Relaxed surfaces of Tm5ZrIr6 (Cmmm)

Miller indices refer to the conventional cell with roughly a = 4.7 Å, b = 14.0 Å, c = 7.0 Å. A slab's termination, or an adsorbate's site, needn't be the most stable one. Unless it was free, the lattice is the bulk crystal's, which may come from another functional.

A (010) slab (12 Ir, 10 Tm and 2 Zr atoms), relaxed in RPBE:
24
Lattice="4.7213 0 0 0 7.0032 0 0 0 27.1443" pbc="T T F"
Tm 0 3.502 7.525
Tm 0 0 7.609
Ir 2.361 1.803 7.906
Ir 2.361 5.2 7.906
Tm 2.361 0 10.031
Ir 0 1.844 9.996
Zr 2.361 3.502 9.982
Ir 0 5.159 9.996
Tm 0 0 12.381
Ir 2.361 1.782 12.36
Tm 0 3.502 12.384
Ir 2.361 5.222 12.36
Tm 2.361 0 14.764
Ir 0 1.782 14.784
Tm 2.361 3.502 14.76
Ir 0 5.222 14.784
Tm 0 0 17.114
Ir 2.361 1.844 17.148
Ir 2.361 5.159 17.148
Zr 0 3.502 17.163
Ir 0 1.803 19.239
Ir 0 5.2 19.239
Tm 2.361 0 19.535
Tm 2.361 3.502 19.619

A (010) slab with O added as an adsorbate (24 Ir, 1 O, 20 Tm and 4 Zr atoms), relaxed in RPBE with the first 32 atoms held:
49
Lattice="4.7213 7.0032 0 -4.7213 7.0032 0 0 0 27.1443" pbc="T T F"
Tm 0 3.502 6.275
Tm 0 10.505 6.275
Tm 0 0 6.359
Tm 0 7.003 6.359
Ir -2.361 5.2 6.656
Ir 2.361 5.2 6.656
Ir -2.361 8.806 6.656
Ir 2.361 8.806 6.656
Ir 0 1.844 8.746
Zr -2.361 3.502 8.732
Zr 2.361 3.502 8.732
Ir 0 5.159 8.746
Ir 0 8.847 8.746
Ir 0 12.163 8.746
Tm -2.361 7.003 8.781
Tm 2.361 7.003 8.781
Tm 0 0 11.131
Tm 0 3.502 11.134
Ir -2.361 5.222 11.11
Ir 2.361 5.222 11.11
Tm 0 7.003 11.131
Ir -2.361 8.785 11.11
Ir 2.361 8.785 11.11
Tm 0 10.505 11.134
Ir 0 1.782 13.534
Tm -2.361 3.502 13.51
Tm 2.361 3.502 13.51
Ir 0 5.222 13.534
Tm -2.361 7.003 13.514
Tm 2.361 7.003 13.514
Ir 0 8.785 13.534
Ir 0 12.225 13.534
Zr 0.025 3.511 15.902
Ir -2.34 5.157 15.881
Ir 2.378 5.157 15.883
Tm -4.685 6.992 15.863
Tm 0.007 7.008 15.875
Ir 2.373 8.831 15.904
Ir -2.334 8.863 15.878
Zr 0.019 10.499 15.926
Ir -0.034 1.803 17.928
Ir 0.032 5.195 17.967
Ir 0.236 8.796 17.995
Ir 0.017 12.197 17.973
Tm 2.409 6.978 18.273
Tm -2.311 3.523 18.359
Tm -2.306 7.07 18.394
Tm -2.307 10.43 18.456
O -1.388 8.723 19.348

A (010) slab with CO added as an adsorbate (1 C, 24 Ir, 1 O, 20 Tm and 4 Zr atoms), relaxed in RPBE with the first 32 atoms held:
50
Lattice="4.7213 7.0032 0 -4.7213 7.0032 0 0 0 27.1443" pbc="T T F"
Tm 0 3.502 6.275
Tm 0 10.505 6.275
Tm 0 0 6.359
Tm 0 7.003 6.359
Ir -2.361 5.2 6.656
Ir 2.361 5.2 6.656
Ir -2.361 8.806 6.656
Ir 2.361 8.806 6.656
Ir 0 1.844 8.746
Zr -2.361 3.502 8.732
Zr 2.361 3.502 8.732
Ir 0 5.159 8.746
Ir 0 8.847 8.746
Ir 0 12.163 8.746
Tm -2.361 7.003 8.781
Tm 2.361 7.003 8.781
Tm 0 0 11.131
Tm 0 3.502 11.134
Ir -2.361 5.222 11.11
Ir 2.361 5.222 11.11
Tm 0 7.003 11.131
Ir -2.361 8.785 11.11
Ir 2.361 8.785 11.11
Tm 0 10.505 11.134
Ir 0 1.782 13.534
Tm -2.361 3.502 13.51
Tm 2.361 3.502 13.51
Ir 0 5.222 13.534
Tm -2.361 7.003 13.514
Tm 2.361 7.003 13.514
Ir 0 8.785 13.534
Ir 0 12.225 13.534
Zr 0 3.45 15.875
Tm 0 7.028 15.851
Ir -2.359 8.847 15.892
Ir 2.358 8.847 15.892
Zr 0 10.51 15.914
Tm 0 13.988 15.857
Ir -2.272 5.153 15.951
Ir 2.271 5.153 15.95
Ir -0.001 1.812 17.967
Ir -0.001 8.818 17.972
Ir -0.001 12.21 17.97
Ir -0.002 5.244 18.204
Tm -2.389 7.026 18.29
Tm 2.388 7.026 18.29
Tm -2.345 10.499 18.37
Tm 2.343 10.499 18.37
C 0.001 5.392 20.05
O -0.001 5.456 21.231

A (010) slab with H added as an adsorbate (1 H, 24 Ir, 20 Tm and 4 Zr atoms), relaxed in RPBE with the first 32 atoms held:
49
Lattice="4.7213 7.0032 0 -4.7213 7.0032 0 0 0 27.1443" pbc="T T F"
Tm 0 3.502 6.275
Tm 0 10.505 6.275
Tm 0 0 6.359
Tm 0 7.003 6.359
Ir -2.361 5.2 6.656
Ir 2.361 5.2 6.656
Ir -2.361 8.806 6.656
Ir 2.361 8.806 6.656
Ir 0 1.844 8.746
Zr -2.361 3.502 8.732
Zr 2.361 3.502 8.732
Ir 0 5.159 8.746
Ir 0 8.847 8.746
Ir 0 12.163 8.746
Tm -2.361 7.003 8.781
Tm 2.361 7.003 8.781
Tm 0 0 11.131
Tm 0 3.502 11.134
Ir -2.361 5.222 11.11
Ir 2.361 5.222 11.11
Tm 0 7.003 11.131
Ir -2.361 8.785 11.11
Ir 2.361 8.785 11.11
Tm 0 10.505 11.134
Ir 0 1.782 13.534
Tm -2.361 3.502 13.51
Tm 2.361 3.502 13.51
Ir 0 5.222 13.534
Tm -2.361 7.003 13.514
Tm 2.361 7.003 13.514
Ir 0 8.785 13.534
Ir 0 12.225 13.534
Zr 0.015 3.501 15.912
Ir -2.336 5.162 15.893
Ir 2.386 5.157 15.893
Tm -4.708 7.014 15.861
Tm 0.025 6.995 15.865
Ir 2.343 8.844 15.924
Ir -2.316 8.854 15.899
Zr 0.027 10.526 15.908
Ir 0.061 1.804 17.983
Ir 0.051 5.193 17.986
Ir 0.149 8.784 18.035
Ir 0.049 12.21 17.981
Tm -2.322 7.005 18.267
Tm 2.411 7 18.308
Tm -2.316 10.5 18.348
Tm -2.312 3.504 18.384
H -0.933 8.73 19.337

A (010) slab with H added as an adsorbate (1 H, 24 Ir, 20 Tm and 4 Zr atoms), relaxed in RPBE with the first 32 atoms held:
49
Lattice="4.7213 7.0032 0 -4.7213 7.0032 0 0 0 27.1443" pbc="T T F"
Tm 0 3.502 6.275
Tm 0 10.505 6.275
Tm 0 0 6.359
Tm 0 7.003 6.359
Ir -2.361 5.2 6.656
Ir 2.361 5.2 6.656
Ir -2.361 8.806 6.656
Ir 2.361 8.806 6.656
Ir 0 1.844 8.746
Zr -2.361 3.502 8.732
Zr 2.361 3.502 8.732
Ir 0 5.159 8.746
Ir 0 8.847 8.746
Ir 0 12.163 8.746
Tm -2.361 7.003 8.781
Tm 2.361 7.003 8.781
Tm 0 0 11.131
Tm 0 3.502 11.134
Ir -2.361 5.222 11.11
Ir 2.361 5.222 11.11
Tm 0 7.003 11.131
Ir -2.361 8.785 11.11
Ir 2.361 8.785 11.11
Tm 0 10.505 11.134
Ir 0 1.782 13.534
Tm -2.361 3.502 13.51
Tm 2.361 3.502 13.51
Ir 0 5.222 13.534
Tm -2.361 7.003 13.514
Tm 2.361 7.003 13.514
Ir 0 8.785 13.534
Ir 0 12.225 13.534
Zr 0 3.555 15.893
Ir -2.361 5.158 15.899
Ir 2.361 5.158 15.899
Tm 0 7.029 15.868
Ir -2.429 8.846 15.905
Ir 2.429 8.846 15.905
Zr 0 10.487 15.922
Tm 0 13.968 15.855
Ir 0 5.235 17.98
Ir 0 8.809 17.99
Ir 0 12.163 17.991
Ir 0 1.774 18.085
Tm -2.392 7.008 18.295
Tm 2.392 7.008 18.295
Tm -2.326 3.49 18.372
Tm 2.326 3.49 18.372
H 0 1.771 19.728

A (010) slab with S added as an adsorbate (24 Ir, 1 S, 20 Tm and 4 Zr atoms), relaxed in RPBE with the first 32 atoms held:
49
Lattice="4.7213 7.0032 0 -4.7213 7.0032 0 0 0 27.1443" pbc="T T F"
Tm 0 3.502 6.275
Tm 0 10.505 6.275
Tm 0 0 6.359
Tm 0 7.003 6.359
Ir -2.361 5.2 6.656
Ir 2.361 5.2 6.656
Ir -2.361 8.806 6.656
Ir 2.361 8.806 6.656
Ir 0 1.844 8.746
Zr -2.361 3.502 8.732
Zr 2.361 3.502 8.732
Ir 0 5.159 8.746
Ir 0 8.847 8.746
Ir 0 12.163 8.746
Tm -2.361 7.003 8.781
Tm 2.361 7.003 8.781
Tm 0 0 11.131
Tm 0 3.502 11.134
Ir -2.361 5.222 11.11
Ir 2.361 5.222 11.11
Tm 0 7.003 11.131
Ir -2.361 8.785 11.11
Ir 2.361 8.785 11.11
Tm 0 10.505 11.134
Ir 0 1.782 13.534
Tm -2.361 3.502 13.51
Tm 2.361 3.502 13.51
Ir 0 5.222 13.534
Tm -2.361 7.003 13.514
Tm 2.361 7.003 13.514
Ir 0 8.785 13.534
Ir 0 12.225 13.534
Tm -4.691 6.997 15.848
Zr 0.025 3.513 15.89
Ir -2.342 5.155 15.887
Ir 2.38 5.164 15.886
Tm 0.009 7.011 15.877
Ir 2.367 8.833 15.897
Ir -2.317 8.858 15.923
Zr 0.018 10.503 15.925
Ir -0.004 1.803 17.914
Ir 0.043 5.194 17.946
Ir 0.266 8.79 18.035
Ir 0.028 12.201 17.956
Tm 2.424 6.984 18.287
Tm -2.297 3.517 18.372
Tm -2.353 7.022 18.364
Tm -2.339 10.479 18.435
S -1.105 8.699 19.99

A (010) slab with S added as an adsorbate (24 Ir, 1 S, 20 Tm and 4 Zr atoms), relaxed in RPBE with the first 32 atoms held:
49
Lattice="4.7213 7.0032 0 -4.7213 7.0032 0 0 0 27.1443" pbc="T T F"
Tm 0 3.502 6.275
Tm 0 10.505 6.275
Tm 0 0 6.359
Tm 0 7.003 6.359
Ir -2.361 5.2 6.656
Ir 2.361 5.2 6.656
Ir -2.361 8.806 6.656
Ir 2.361 8.806 6.656
Ir 0 1.844 8.746
Zr -2.361 3.502 8.732
Zr 2.361 3.502 8.732
Ir 0 5.159 8.746
Ir 0 8.847 8.746
Ir 0 12.163 8.746
Tm -2.361 7.003 8.781
Tm 2.361 7.003 8.781
Tm 0 0 11.131
Tm 0 3.502 11.134
Ir -2.361 5.222 11.11
Ir 2.361 5.222 11.11
Tm 0 7.003 11.131
Ir -2.361 8.785 11.11
Ir 2.361 8.785 11.11
Tm 0 10.505 11.134
Ir 0 1.782 13.534
Tm -2.361 3.502 13.51
Tm 2.361 3.502 13.51
Ir 0 5.222 13.534
Tm -2.361 7.003 13.514
Tm 2.361 7.003 13.514
Ir 0 8.785 13.534
Ir 0 12.225 13.534
Tm 0 0.001 15.859
Zr 0 3.545 15.875
Ir -2.403 5.139 15.913
Ir 2.403 5.139 15.913
Tm 0 7.003 15.875
Ir -2.403 8.868 15.913
Ir 2.403 8.868 15.913
Zr 0 10.462 15.875
Ir 0 5.168 17.978
Ir 0 8.837 17.977
Ir 0 1.724 18.069
Ir 0 12.285 18.067
Tm -2.361 3.502 18.347
Tm 2.361 3.502 18.347
Tm -2.293 7.004 18.359
Tm 2.293 7.004 18.359
S 0 0.001 19.747
